Relaxed crystal structures

Gd2Cl3 (C2/m), relaxed in r2SCAN+rVV10:
{"group": "C2/m", "cell": {"a": 15.294, "b": 3.881, "c": 10.13, "beta": 117.91}, "sites": [["Gd", "4i", 0.0935, 0, 0.4515], ["Gd", "4i", 0.3623, 0, 0.2071], ["Cl", "4i", 0.158, 0, 0.009], ["Cl", "4i", 0.2664, 0, 0.3794], ["Cl", "4i", 0.4521, 0, 0.7676]]}

GdRu2Si2 (I4/mmm), relaxed in r2SCAN+rVV10:
{"group": "I4/mmm", "cell": {"a": 4.163, "c": 9.571}, "sites": [["Gd", "2a", 0, 0, 0], ["Ru", "4d", 0, 0.5, 0.25], ["Si", "4e", 0, 0, 0.3669]]}

GdFe2Ge2 (I4/mmm), relaxed in r2SCAN+rVV10:
{"group": "I4/mmm", "cell": {"a": 3.916, "c": 10.887}, "sites": [["Gd", "2a", 0, 0, 0], ["Fe", "4d", 0, 0.5, 0.25], ["Ge", "4e", 0, 0, 0.3845]]}

Gd2Mn2I (Cmcm), relaxed in r2SCAN+rVV10:
{"group": "Cmcm", "cell": {"a": 3.947, "b": 7.513, "c": 17.224}, "sites": [["Gd", "8f", 0, 0.3193, 0.1362], ["Mn", "4c", 0, 0.657, 0.25], ["Mn", "4c", 0, 0.9874, 0.25], ["I", "4a", 0, 0, 0]]}

Gd2Mn2I (P-6m2), relaxed in r2SCAN+rVV10:
{"group": "P-6m2", "cell": {"a": 4.052, "c": 8.79}, "sites": [["Gd", "2g", 0, 0, 0.2659], ["Mn", "1d", "1/3", "2/3", 0.5], ["Mn", "1f", "2/3", "1/3", 0.5], ["I", "1c", "1/3", "2/3", 0]]}

Gd2Mn2I (P63/mmc), relaxed in r2SCAN+rVV10:
{"group": "P6_3/mmc", "cell": {"a": 4.075, "c": 17.451}, "sites": [["Gd", "4e", 0, 0, 0.1158], ["Mn", "4f", "1/3", "2/3", -0.007], ["I", "2c", "1/3", "2/3", 0.25]]}

Gd2Mn2Cl (P63/mmc), relaxed in r2SCAN+rVV10:
{"group": "P6_3/mmc", "cell": {"a": 3.944, "c": 16.483}, "sites": [["Gd", "4e", 0, 0, 0.1246], ["Mn", "4f", "1/3", "2/3", -0.0089], ["Cl", "2c", "1/3", "2/3", 0.25]]}

Gd2NiSiI (P63mc), relaxed in r2SCAN+rVV10:
{"group": "P6_3mc", "cell": {"a": 4.073, "c": 16.423}, "sites": [["Gd", "2a", 0, 0, 0.107], ["Gd", "2a", 0, 0, 0.3949], ["Ni", "2b", "1/3", "2/3", -0.0121], ["Si", "2b", "1/3", "2/3", 0.5059], ["I", "2b", "1/3", "2/3", 0.2475]]}

GdLuMn2I (P63mc), relaxed in r2SCAN+rVV10:
{"group": "P6_3mc", "cell": {"a": 4.008, "c": 17.168}, "sites": [["Gd", "2a", 0, 0, 0.1187], ["Lu", "2a", 0, 0, 0.3912], ["Mn", "2b", "1/3", "2/3", -0.0073], ["Mn", "2b", "1/3", "2/3", 0.5079], ["I", "2b", "1/3", "2/3", 0.2575]]}

Gd2Re2I (P63/mmc), relaxed in r2SCAN+rVV10:
{"group": "P6_3/mmc", "cell": {"a": 4.148, "c": 17.606}, "sites": [["Gd", "4e", 0, 0, 0.1147], ["Re", "4f", "1/3", "2/3", -0.0144], ["I", "2c", "1/3", "2/3", 0.25]]}

GdFe2Si2 (I4/mmm), relaxed in r2SCAN+rVV10:
{"group": "I4/mmm", "cell": {"a": 3.867, "c": 10.453}, "sites": [["Gd", "2a", 0, 0, 0], ["Fe", "4d", 0, 0.5, 0.25], ["Si", "4e", 0, 0, 0.3842]]}
